Relaxed structures from a DFT study of AlHCl2 adsorbed on Al-terminated γ-TiAl(110)

They can include metastable forms and reference structures, such as a clean host or a free molecule. Learned potentials proposed many of the starting structures, and made any amorphous part.

A slab (Al49Cl2HTi36), relaxed in rev-vdW-DF2 with the first 48 atoms held:
88
Lattice="12.1905 0 0 -4.0635 11.2331 0 0 0 25" pbc="T T F"
Al 0 1.404 6
Al 4.064 1.404 6
Al 8.127 1.404 6
Al 0 4.212 6
Al 4.064 4.212 6
Al 8.127 4.212 6
Al 0 7.021 6
Al 4.064 7.021 6
Al 8.127 7.021 6
Al 0 9.829 6
Al 4.064 9.829 6
Al 8.127 9.829 6
Ti 2.032 0 7.404
Ti 6.095 0 7.404
Ti 10.159 0 7.404
Ti 2.032 2.808 7.404
Ti 6.095 2.808 7.404
Ti 10.159 2.808 7.404
Ti -2.032 5.617 7.404
Ti 2.032 5.617 7.404
Ti 6.095 5.617 7.404
Ti -2.032 8.425 7.404
Ti 2.032 8.425 7.404
Ti 6.095 8.425 7.404
Al 0 1.404 8.808
Al 4.064 1.404 8.808
Al 8.127 1.404 8.808
Al 0 4.212 8.808
Al 4.064 4.212 8.808
Al 8.127 4.212 8.808
Al 0 7.021 8.808
Al 4.064 7.021 8.808
Al 8.127 7.021 8.808
Al 0 9.829 8.808
Al 4.064 9.829 8.808
Al 8.127 9.829 8.808
Ti 2.032 0 10.212
Ti 6.095 0 10.212
Ti 10.159 0 10.212
Ti 2.032 2.808 10.212
Ti 6.095 2.808 10.212
Ti 10.159 2.808 10.212
Ti -2.032 5.617 10.212
Ti 2.032 5.617 10.212
Ti 6.095 5.617 10.212
Ti -2.032 8.425 10.212
Ti 2.032 8.425 10.212
Ti 6.095 8.425 10.212
Al 0.004 1.404 11.632
Al 4.065 1.404 11.633
Al 8.123 1.397 11.637
Al 0.001 4.213 11.633
Al 4.067 4.219 11.638
Al 8.123 4.209 11.628
Al -0.004 7.021 11.633
Al 4.068 7.021 11.643
Al 8.13 7.027 11.64
Al -0.001 9.825 11.637
Al 4.064 9.83 11.645
Al 8.131 9.83 11.645
Ti 2.039 2.806 13.04
Ti 6.095 2.809 13.04
Ti 10.15 2.808 13.032
Ti 10.151 5.614 13.022
Ti -2.005 11.223 13.044
Ti 10.168 0.001 13.067
Ti 2.029 5.622 13.055
Ti 6.121 5.627 13.068
Ti -2.035 8.432 13.085
Ti 2.028 8.427 13.059
Ti 6.102 8.427 13.07
Ti 2.002 11.225 13.07
Al 0.003 1.426 14.348
Al -0.002 7.011 14.348
Al 4.064 1.417 14.366
Al 8.122 1.398 14.36
Al -0.007 4.217 14.357
Al 4.069 4.22 14.359
Al 8.127 4.195 14.35
Al 4.071 7.024 14.375
Al 4.059 9.831 14.382
Al 8.101 6.998 14.473
Al 0.048 9.829 14.488
Al 8.013 9.893 14.503
Al -2.237 8.715 15.742
H 8.625 9.812 16.144
Cl 8.908 7.059 16.895
Cl -0.592 9.576 16.997

A slab (Al49Cl2HTi36), relaxed in rev-vdW-DF2 with the first 48 atoms held:
88
Lattice="12.1905 0 0 -4.0635 11.2331 0 0 0 25" pbc="T T F"
Al 0 1.404 6
Al 4.064 1.404 6
Al 8.127 1.404 6
Al 0 4.212 6
Al 4.064 4.212 6
Al 8.127 4.212 6
Al 0 7.021 6
Al 4.064 7.021 6
Al 8.127 7.021 6
Al 0 9.829 6
Al 4.064 9.829 6
Al 8.127 9.829 6
Ti 2.032 0 7.404
Ti 6.095 0 7.404
Ti 10.159 0 7.404
Ti 2.032 2.808 7.404
Ti 6.095 2.808 7.404
Ti 10.159 2.808 7.404
Ti -2.032 5.617 7.404
Ti 2.032 5.617 7.404
Ti 6.095 5.617 7.404
Ti -2.032 8.425 7.404
Ti 2.032 8.425 7.404
Ti 6.095 8.425 7.404
Al 0 1.404 8.808
Al 4.064 1.404 8.808
Al 8.127 1.404 8.808
Al 0 4.212 8.808
Al 4.064 4.212 8.808
Al 8.127 4.212 8.808
Al 0 7.021 8.808
Al 4.064 7.021 8.808
Al 8.127 7.021 8.808
Al 0 9.829 8.808
Al 4.064 9.829 8.808
Al 8.127 9.829 8.808
Ti 2.032 0 10.212
Ti 6.095 0 10.212
Ti 10.159 0 10.212
Ti 2.032 2.808 10.212
Ti 6.095 2.808 10.212
Ti 10.159 2.808 10.212
Ti -2.032 5.617 10.212
Ti 2.032 5.617 10.212
Ti 6.095 5.617 10.212
Ti -2.032 8.425 10.212
Ti 2.032 8.425 10.212
Ti 6.095 8.425 10.212
Al -0.004 1.385 11.611
Al 4.071 1.423 11.649
Al 8.125 1.422 11.646
Al 0.001 4.214 11.602
Al 4.07 7.007 11.643
Al 8.116 7.001 11.647
Al 0.004 7.051 11.607
Al 4.067 9.831 11.637
Al 8.119 9.807 11.63
Al 0.005 9.854 11.633
Al 4.062 4.206 11.664
Al 8.126 4.209 11.666
Ti 6.113 0.043 13.041
Ti 1.964 2.794 13.02
Ti 10.224 2.799 13.016
Ti -1.949 5.646 13.013
Ti 1.963 5.646 13.003
Ti -2.015 8.436 13.034
Ti 2.027 8.459 13.029
Ti -2.068 11.222 13.034
Ti 6.114 11.204 13.032
Ti 6.083 8.377 13.062
Ti 6.08 5.556 13.175
Ti 6.098 2.847 13.328
Al 3.964 1.397 14.341
Al 8.236 1.395 14.346
Al 8.169 7.007 14.347
Al -0.008 1.382 14.361
Al 0.003 4.221 14.371
Al 8.442 4.257 14.449
Al 4.008 7.017 14.352
Al 0.012 7.062 14.361
Al 4.059 9.834 14.364
Al 8.126 9.794 14.363
Al 0.007 9.864 14.355
Al 3.74 4.256 14.455
H 6.073 2.458 15.14
Al 6.092 4.179 15.643
Cl 4.301 4.205 16.989
Cl 7.867 4.219 17.001

A slab (Al49Cl2HTi36), relaxed in rev-vdW-DF2 with the first 48 atoms held:
88
Lattice="12.1905 0 0 -4.0635 11.2331 0 0 0 25" pbc="T T F"
Al 0 1.404 6
Al 4.064 1.404 6
Al 8.127 1.404 6
Al 0 4.212 6
Al 4.064 4.212 6
Al 8.127 4.212 6
Al 0 7.021 6
Al 4.064 7.021 6
Al 8.127 7.021 6
Al 0 9.829 6
Al 4.064 9.829 6
Al 8.127 9.829 6
Ti 2.032 0 7.404
Ti 6.095 0 7.404
Ti 10.159 0 7.404
Ti 2.032 2.808 7.404
Ti 6.095 2.808 7.404
Ti 10.159 2.808 7.404
Ti -2.032 5.617 7.404
Ti 2.032 5.617 7.404
Ti 6.095 5.617 7.404
Ti -2.032 8.425 7.404
Ti 2.032 8.425 7.404
Ti 6.095 8.425 7.404
Al 0 1.404 8.808
Al 4.064 1.404 8.808
Al 8.127 1.404 8.808
Al 0 4.212 8.808
Al 4.064 4.212 8.808
Al 8.127 4.212 8.808
Al 0 7.021 8.808
Al 4.064 7.021 8.808
Al 8.127 7.021 8.808
Al 0 9.829 8.808
Al 4.064 9.829 8.808
Al 8.127 9.829 8.808
Ti 2.032 0 10.212
Ti 6.095 0 10.212
Ti 10.159 0 10.212
Ti 2.032 2.808 10.212
Ti 6.095 2.808 10.212
Ti 10.159 2.808 10.212
Ti -2.032 5.617 10.212
Ti 2.032 5.617 10.212
Ti 6.095 5.617 10.212
Ti -2.032 8.425 10.212
Ti 2.032 8.425 10.212
Ti 6.095 8.425 10.212
Al 0.004 1.412 11.637
Al 4.063 1.403 11.633
Al 8.123 1.404 11.632
Al -0.001 4.21 11.645
Al 4.065 4.217 11.637
Al 8.123 4.212 11.645
Al -0.005 7.019 11.642
Al 4.067 7.021 11.632
Al 8.124 7.013 11.641
Al -0.004 9.823 11.638
Al 4.062 9.829 11.633
Al 8.131 9.832 11.628
Ti 2.031 -0.001 13.04
Ti 6.088 0.002 13.04
Ti 10.168 0 13.032
Ti 6.069 2.817 13.043
Ti 6.102 8.427 13.022
Ti 2.063 2.815 13.07
Ti 10.146 2.808 13.069
Ti 2.036 5.614 13.057
Ti 6.095 5.61 13.085
Ti 10.153 5.613 13.072
Ti -2.057 8.414 13.068
Ti 2.033 8.42 13.054
Al 8.123 1.381 14.35
Al 4.064 7.032 14.347
Al 0.004 1.411 14.36
Al 4.063 1.391 14.366
Al 0.006 4.209 14.381
Al -0.007 7.016 14.375
Al -0.005 9.821 14.359
Al 4.07 9.823 14.357
Al 8.127 9.844 14.351
Al 8.24 4.149 14.508
Al 4.014 4.211 14.491
Al 8.151 7.042 14.469
Al 6.297 5.325 15.745
H 7.619 4.218 16.145
Cl 7.322 6.977 16.909
Cl 4.641 4.455 16.987

A slab (Al49Cl2HTi36), relaxed in rev-vdW-DF2 with the first 48 atoms held:
88
Lattice="12.1905 0 0 -4.0635 11.2331 0 0 0 25" pbc="T T F"
Al 0 1.404 6
Al 4.064 1.404 6
Al 8.127 1.404 6
Al 0 4.212 6
Al 4.064 4.212 6
Al 8.127 4.212 6
Al 0 7.021 6
Al 4.064 7.021 6
Al 8.127 7.021 6
Al 0 9.829 6
Al 4.064 9.829 6
Al 8.127 9.829 6
Ti 2.032 0 7.404
Ti 6.095 0 7.404
Ti 10.159 0 7.404
Ti 2.032 2.808 7.404
Ti 6.095 2.808 7.404
Ti 10.159 2.808 7.404
Ti -2.032 5.617 7.404
Ti 2.032 5.617 7.404
Ti 6.095 5.617 7.404
Ti -2.032 8.425 7.404
Ti 2.032 8.425 7.404
Ti 6.095 8.425 7.404
Al 0 1.404 8.808
Al 4.064 1.404 8.808
Al 8.127 1.404 8.808
Al 0 4.212 8.808
Al 4.064 4.212 8.808
Al 8.127 4.212 8.808
Al 0 7.021 8.808
Al 4.064 7.021 8.808
Al 8.127 7.021 8.808
Al 0 9.829 8.808
Al 4.064 9.829 8.808
Al 8.127 9.829 8.808
Ti 2.032 0 10.212
Ti 6.095 0 10.212
Ti 10.159 0 10.212
Ti 2.032 2.808 10.212
Ti 6.095 2.808 10.212
Ti 10.159 2.808 10.212
Ti -2.032 5.617 10.212
Ti 2.032 5.617 10.212
Ti 6.095 5.617 10.212
Ti -2.032 8.425 10.212
Ti 2.032 8.425 10.212
Ti 6.095 8.425 10.212
Al 0 1.404 11.633
Al 4.066 1.403 11.629
Al 8.125 1.408 11.638
Al 0.004 4.213 11.633
Al 4.061 4.218 11.641
Al 8.122 4.213 11.642
Al 0.001 7.015 11.638
Al 4.06 7.021 11.645
Al 8.126 7.023 11.645
Al 0 9.825 11.631
Al 4.062 9.831 11.633
Al 8.13 9.823 11.638
Ti 2.027 0 13.036
Ti 10.169 0.003 13.042
Ti 2.038 2.808 13.024
Ti 2.005 8.413 13.042
Ti 2.029 11.227 13.035
Ti 6.074 2.817 13.067
Ti 10.159 2.813 13.054
Ti -2.03 5.618 13.06
Ti 2.036 5.621 13.086
Ti 6.09 5.619 13.069
Ti -2.003 8.414 13.069
Ti 6.087 8.428 13.07
Al 4.062 1.39 14.348
Al -0.001 4.205 14.347
Al 4.06 9.85 14.349
Al 0.008 1.408 14.363
Al 8.122 1.407 14.357
Al 8.118 4.215 14.377
Al 8.132 7.022 14.382
Al -0.001 9.836 14.364
Al 8.134 9.826 14.363
Al 4.089 4.186 14.474
Al -0.046 7.021 14.489
Al 4.182 7.082 14.505
Al 2.24 5.903 15.745
H 3.565 7.008 16.141
Cl 3.285 4.252 16.903
Cl 0.592 6.757 17.001
